Relaxed structures: R-3m KYS2(10-14) on F-43m LiZnP(110)

2 cells of KYS2(10-14) on 3 of LiZnP(110), with [1-210] along [1-10]; the film is strained by −0.1% and −1.1% in the plane and +0.5% along its normal. The learned potential PET-MAD placed the film on the substrate, for up to three pairs of terminations. DFT then relaxed up to 6 Å on each side of the interface, with the rest of the substrate held and the rest of the film rigid, and the same atoms of each slab alone.

The interface (14 K, 33 Li, 33 P, 28 S, 14 Y and 33 Zn atoms), relaxed in r2SCAN+rVV10:
155
Lattice="4.023 0 0 0 17.0683 0 0 0 56" pbc="T T F"
Li 0.002 5.625 7.539
Li 0.002 11.315 7.539
Li 0.002 17.004 7.539
P 2.013 1.413 7.73
P 2.013 7.103 7.73
P 2.013 12.792 7.73
Zn 0 2.505 8.172
Zn 0 8.194 8.172
Zn 0 13.884 8.172
Zn 2.013 0.046 9.726
P 0.001 4.305 9.725
Zn 2.013 5.736 9.726
P 0.001 9.994 9.725
Zn 2.013 11.425 9.726
P 0.001 15.683 9.725
Li 2.012 2.892 9.828
Li 2.012 8.582 9.828
Li 2.012 14.271 9.828
P 2.012 1.417 11.782
Zn 0 2.832 11.775
Li 0.002 5.682 11.766
P 2.012 7.106 11.782
Zn 0 8.521 11.775
Li 0.002 11.372 11.766
P 2.012 12.796 11.782
Zn 0 14.21 11.775
Li 0.002 17.061 11.766
Zn 2.011 0 13.771
Li 2.011 2.845 13.771
P 0 4.267 13.771
Zn 2.011 5.689 13.771
Li 2.011 8.534 13.771
P 0 9.957 13.771
Zn 2.011 11.379 13.771
Li 2.011 14.224 13.771
P 0 15.646 13.771
Li 0 0 15.782
P 2.011 1.422 15.782
Zn 0 2.845 15.782
Li 0 5.689 15.782
P 2.011 7.112 15.782
Zn 0 8.534 15.782
Li 0 11.379 15.782
P 2.011 12.801 15.782
Zn 0 14.224 15.782
Zn 2.011 0 17.794
Li 2.011 2.845 17.794
P 0 4.267 17.794
Zn 2.011 5.689 17.794
Li 2.011 8.534 17.794
P 0 9.957 17.794
Zn 2.011 11.379 17.794
Li 2.011 14.224 17.794
P 0 15.646 17.794
Li 0 0 19.805
P 2.011 1.422 19.805
Zn 0 2.845 19.805
Li 0 5.689 19.805
P 2.011 7.112 19.805
Zn 0 8.534 19.805
Li 0 11.379 19.805
P 2.011 12.801 19.805
Zn 0 14.224 19.805
Zn 2.011 0 21.817
Li 2.011 2.845 21.817
P 0 4.267 21.817
Zn 2.011 5.689 21.817
Li 2.011 8.534 21.817
P 0 9.957 21.817
Zn 2.011 11.379 21.817
Li 2.011 14.224 21.817
P 0 15.646 21.817
P 2.011 1.434 23.844
Zn 4.022 2.832 23.829
P 2.01 7.074 23.83
Zn 4.022 8.515 23.801
Li 4.022 11.428 23.766
P 2.01 12.824 23.771
Zn 4.022 14.221 23.82
Li 4.022 17.044 23.843
Li 4.022 5.642 23.872
Li 2.009 8.669 25.666
P 4.021 10.056 25.743
Li 2.01 2.861 25.826
Zn 2.009 11.44 25.788
Li 2.009 14.179 25.844
P 4.021 15.615 25.839
Zn 2.01 17.011 25.843
Zn 2.01 5.723 25.923
P 4.021 4.31 26.013
Zn 4.02 8.4 27.336
Zn 4.021 2.437 27.494
P 2.009 7.321 27.783
P 2.009 12.691 27.753
Zn 4.02 13.954 27.762
P 2.009 1.308 27.891
Li 4.02 16.764 27.982
Li 4.02 11.175 28.245
Li 4.02 5.892 28.321
S 4.02 15.261 29.944
K 2.008 3.944 30.557
Y 2.008 8.059 30.585
S 4.019 10.034 30.627
Y 2.009 17.024 30.603
S 4.019 6.25 30.672
K 2.011 12.662 30.731
S 4.02 1.716 30.945
S 2.009 16.743 33.329
S 2.008 8.259 33.36
Y 4.019 10.086 33.491
K 4.02 14.39 33.537
Y 4.02 1.583 33.603
K 4.021 5.828 33.642
S 2.008 11.978 33.73
S 2.009 3.431 33.785
S 4.02 1.541 36.32
S 4.02 10.075 36.32
Y 2.008 3.41 36.509
K 2.008 7.677 36.51
Y 2.008 11.944 36.509
K 2.008 16.211 36.51
S 4.019 5.28 36.701
S 4.019 13.814 36.701
S 2.009 3.398 39.273
S 2.009 11.932 39.273
K 4.019 1 39.462
Y 4.019 5.267 39.462
K 4.019 9.534 39.462
Y 4.019 13.801 39.462
S 2.007 7.138 39.654
S 2.007 15.672 39.654
S 4.02 5.255 42.225
S 4.02 13.789 42.225
K 2.008 2.857 42.414
Y 2.008 7.124 42.414
K 2.008 11.391 42.414
Y 2.008 15.658 42.414
S 4.019 0.461 42.606
S 4.019 8.995 42.606
S 2.009 7.117 45.191
S 2.009 15.651 45.191
Y 4.019 0.423 45.378
K 4.021 4.752 45.376
Y 4.019 8.957 45.378
K 4.021 13.286 45.376
S 2.007 2.329 45.456
S 2.007 10.863 45.456
S 4.021 0.532 48.129
Y 2.007 2.443 48.1
S 4.021 9.066 48.129
Y 2.007 10.978 48.1
S 4.02 4.174 48.49
K 2.013 6.62 48.494
S 4.02 12.708 48.49
K 2.013 15.154 48.494

The strained slab of R-3m KYS2(10-14) alone (14 K, 28 S and 14 Y atoms), relaxed in r2SCAN+rVV10:
56
Lattice="4.023 0 0 0 17.0683 0 0 0 32" pbc="T T F"
K 2.006 3.921 6.971
S 4.018 6.379 6.97
K 2.008 12.457 6.97
S 4.019 14.912 6.972
S 4.018 1.478 7.335
S 4.018 10.012 7.335
Y 2.006 8.111 7.365
Y 2.007 16.644 7.367
S 2.007 8.214 10.002
S 2.007 16.749 10.003
Y 4.019 1.585 10.092
K 4.018 5.791 10.092
Y 4.018 10.118 10.092
K 4.021 14.325 10.096
S 2.007 3.424 10.269
S 2.007 11.957 10.27
S 4.02 1.544 12.86
S 4.02 10.078 12.86
Y 2.008 3.413 13.049
K 2.008 7.68 13.049
Y 2.008 11.947 13.049
K 2.008 16.214 13.049
S 4.018 5.283 13.241
S 4.018 13.817 13.241
S 2.009 3.401 15.813
S 2.009 11.935 15.813
K 4.019 1.003 16.002
Y 4.019 5.27 16.001
K 4.019 9.537 16.002
Y 4.019 13.804 16.001
S 2.007 7.14 16.193
S 2.007 15.674 16.193
S 4.02 5.258 18.765
S 4.02 13.792 18.765
K 2.008 2.86 18.954
Y 2.008 7.127 18.954
K 2.008 11.394 18.954
Y 2.008 15.661 18.954
S 4.018 0.463 19.146
S 4.018 8.998 19.146
S 2.009 7.12 21.731
S 2.009 15.654 21.731
Y 4.019 0.426 21.918
K 4.021 4.755 21.916
Y 4.019 8.96 21.918
K 4.021 13.289 21.916
S 2.007 2.332 21.996
S 2.007 10.866 21.996
Y 2.007 2.446 24.64
Y 2.007 10.98 24.64
S 4.021 0.535 24.669
S 4.021 9.069 24.669
S 4.02 4.177 25.03
K 2.013 6.623 25.034
S 4.02 12.711 25.03
K 2.013 15.157 25.034
